Relaxed point defects in Cu2ZnSnS4 (I-42m)

Each is one defect in a periodic cell, named by the atoms that it adds and removes. Nearby atoms may have rearranged, and its site needn't be the most stable one. Unless it was free, the lattice is the bulk crystal's, which may come from another functional.

One interstitial Cu atom (Cu13S24Sn6Zn6, charge -1), loosely relaxed in r2SCAN:
49
Lattice="2.702 -8.1061 -5.4275 2.702 8.1061 -5.4275 8.1061 -2.702 5.4275" pbc="T T T"
Cu 5.421 -2.689 -8.138
Cu 8.134 -0.015 -8.095
S 4.041 1.415 -6.853
S 4.098 -4.011 -6.809
S 6.819 -1.393 -6.827
Zn 2.751 -2.686 -5.418
Zn 8.154 -2.716 -5.424
Sn 5.417 0.005 -5.446
Zn 8.101 2.721 -5.368
Sn 5.41 5.398 -5.418
Zn 2.691 7.962 -5.385
Sn 5.43 -5.438 -5.34
S 4.023 -6.861 -3.957
S 4.057 -1.391 -3.974
S 9.451 -1.42 -3.986
S 6.777 1.398 -3.973
S 3.981 4.023 -4.013
S 6.854 -4.021 -3.941
S 12.203 -4.029 -3.935
Cu 10.842 -5.685 -3.698
S 9.188 -7.094 -3.55
Cu 2.756 -5.419 -2.716
Cu 5.449 -2.711 -2.698
Cu 10.851 -2.691 -2.708
Cu 2.758 0.017 -2.71
Cu 8.18 0.023 -2.735
Cu 5.389 2.772 -2.719
Cu 8.106 -5.358 -2.592
S 9.733 1.296 -1.609
S 6.665 4.338 -1.603
S 1.37 -1.304 -1.452
S 4.119 -4.088 -1.424
S 9.538 -4.05 -1.397
S 6.757 -1.31 -1.447
S 4.103 1.344 -1.428
S 9.563 -9.569 -1.345
S 6.676 -6.721 -1.336
Sn 7.46 2.082 -0.766
Sn 8.142 -8.131 0.008
Sn 8.135 -2.67 0.027
Zn 5.438 0.018 0.02
Zn 10.798 0.042 -0.045
S 9.59 -6.733 1.4
S 4.096 -1.286 1.402
S 6.75 -4.067 1.451
S 9.557 -1.29 1.456
Cu 8.24 -5.345 2.61
Cu 5.501 -2.605 2.665
Cu 8.237 -0.055 2.843

One interstitial Cu atom (Cu13S24Sn6Zn6, atomic moments summing to 0.8 μB), loosely relaxed in r2SCAN:
49
Lattice="2.702 -8.1061 -5.4275 2.702 8.1061 -5.4275 8.1061 -2.702 5.4275" pbc="T T T"
Cu 5.407 -2.686 -8.143
Cu 8.091 0.009 -8.135
S 4.029 -4.029 -6.902
S 6.777 -1.369 -6.861
S 4.029 1.405 -6.872
Zn 2.728 -2.74 -5.47
Sn 5.404 -5.385 -5.448
Zn 8.079 -2.651 -5.399
Sn 5.381 -0.001 -5.41
Zn 2.792 2.699 -5.38
Zn 8.077 2.679 -5.398
S 4.028 -6.781 -4
S 6.811 -4.022 -3.989
S 12.276 -3.946 -3.998
S 3.982 -1.414 -4.01
S 9.421 -1.366 -3.968
S 6.773 1.378 -3.977
S 4.044 4.052 -3.968
Cu 5.347 -2.768 -2.787
Cu 2.726 -5.405 -2.718
Cu 8.076 -5.394 -2.677
Cu 10.841 -2.678 -2.743
Cu 2.744 -0.06 -2.661
Cu 8.098 0.005 -2.674
Cu 5.408 2.709 -2.718
Cu 8.083 5.425 -2.694
S 9.658 -4.221 -1.583
S 9.489 -9.463 -1.462
S 6.589 -1.265 -1.498
S 4.073 1.343 -1.464
S 6.702 -6.712 -1.436
S 4.094 -4.096 -1.43
S 1.303 -1.331 -1.448
S 9.491 1.343 -1.372
S 6.657 4.141 -1.432
Sn 8.071 -2.934 -0.053
Sn 8.107 -8.086 0
Sn 2.724 -2.682 -0.002
Cu 8.1 -0.147 -0.017
Zn 5.308 0.012 -0.038
Zn 0.035 0.058 -0.046
Sn 8.111 2.855 0.009
S 9.524 -6.719 1.439
S 9.571 -1.322 1.449
S 6.717 1.335 1.375
S 4.089 -1.286 1.462
S 6.578 -4.216 1.579
Cu 8.118 -0.014 2.649
Cu 8.143 -5.414 2.667

One interstitial Cu atom (Cu33S64Sn16Zn16, charge +1), relaxed in r2SCAN:
129
Lattice="10.8081 10.8081 0 -10.8081 10.8081 0 0 10.8081 10.8551" pbc="T T T"
Zn 0.021 0.032 0.002
Sn 2.697 8.094 0.004
Sn 8.106 8.262 0
Zn -5.429 10.758 0.001
Sn 2.708 13.504 0.003
Zn 0.1 16.205 0.002
S -1.315 4.097 1.441
S -4.096 6.711 1.445
S 1.304 6.713 1.442
S -1.312 9.489 1.435
S 4.092 9.505 1.428
S 1.31 12.104 1.429
S 6.708 12.127 1.439
S -1.302 14.823 1.399
S 4.091 14.903 1.44
S -4.108 17.586 1.405
S -6.731 9.481 1.453
S -9.491 12.133 1.454
S -4.135 12.064 1.482
S -6.729 14.892 1.456
S 1.316 17.532 1.463
S -1.287 20.355 1.475
Cu -0.003 2.705 2.715
Cu 2.688 5.396 2.717
Cu -0.002 8.095 2.718
Cu -2.704 10.764 2.728
Cu 2.704 10.796 2.716
Cu 8.104 10.834 2.73
Cu -5.412 13.495 2.725
Cu 5.403 13.508 2.72
Cu -2.698 16.197 2.653
Cu 2.716 16.204 2.721
Cu 8.107 16.205 2.719
Cu -0.001 18.917 2.727
Cu 5.403 18.897 2.716
Cu 2.701 21.609 2.714
Cu 5.359 8.144 2.763
Cu 0.051 13.443 2.772
S -1.39 6.797 3.995
S -4.016 9.396 4
S 1.394 9.413 3.983
S -6.796 12.193 3.99
S -1.399 12.183 3.987
S 4.016 12.197 3.984
S -9.422 14.824 3.995
S -4.005 14.83 3.958
S 1.4 14.821 3.983
S 6.799 14.82 3.992
S -6.798 17.6 3.982
S -1.395 17.587 3.958
S 4.022 17.599 3.997
S -4.002 20.233 3.983
S 1.395 20.229 3.988
S -1.385 23.025 3.999
Zn 2.702 8.103 5.424
Sn 0.006 10.797 5.427
Sn 5.396 10.797 5.425
Zn -8.106 13.507 5.426
Zn -2.702 13.512 5.411
Zn 2.702 13.493 5.425
Sn -5.398 16.207 5.418
Sn -0.007 16.202 5.419
Sn 5.409 16.203 5.434
Zn -2.7 18.896 5.409
Zn 2.702 18.907 5.426
Zn 8.104 18.897 5.442
Sn -0.004 21.608 5.425
Sn 5.407 21.609 5.427
Zn -2.703 24.32 5.44
Sn -0.006 27.017 5.433
S -1.404 9.427 6.869
S -4.019 12.217 6.852
S 1.388 12.198 6.866
S -6.791 14.825 6.856
S -1.396 14.819 6.859
S 4.002 14.82 6.869
S -9.413 17.602 6.868
S -4.016 17.605 6.855
S 1.383 17.599 6.852
S 6.799 17.59 6.892
S -6.801 20.221 6.868
S -1.39 20.203 6.851
S 4.009 20.23 6.864
S -4.006 22.991 6.863
S 1.392 23.001 6.859
S -1.398 25.638 6.892
Cu 0.047 8.147 8.086
Cu -2.702 10.835 8.123
Cu 2.698 10.797 8.135
Cu 5.35 13.442 8.078
Cu -5.402 13.512 8.135
Cu 0 13.506 8.131
Cu -8.094 16.207 8.133
Cu -2.705 16.205 8.13
Cu 2.686 16.205 8.13
Cu -5.404 18.902 8.132
Cu -0.001 18.895 8.134
Cu 5.402 18.915 8.126
Cu -2.703 21.573 8.121
Cu 2.701 21.609 8.137
Cu 0.008 24.301 8.126
Cu -2.702 27.011 8.189
S -1.305 12.127 9.413
S -4.089 14.904 9.409
S 1.312 14.902 9.41
S -6.711 17.521 9.409
S -1.309 17.518 9.405
S 4.086 17.531 9.389
S -9.496 20.314 9.424
S -4.093 20.296 9.415
S 1.326 20.287 9.398
S 6.69 20.353 9.378
S -6.715 22.912 9.422
S -1.271 22.872 9.368
S 4.086 22.94 9.397
S 1.325 25.7 9.394
S -1.296 28.399 9.445
S -4.102 25.631 9.451
Sn 2.695 13.504 10.849
Zn 5.304 16.204 10.849
Sn -8.102 18.904 10.849
Zn 0.024 21.567 10.849
Zn 5.382 21.647 10.85
Cu -2.7 27.002 10.839
Sn -2.703 13.513 10.854
Zn -5.4 16.206 10.853
Zn -0.004 16.206 10.852
Sn -2.702 18.895 10.853
Sn -2.703 24.129 10.852
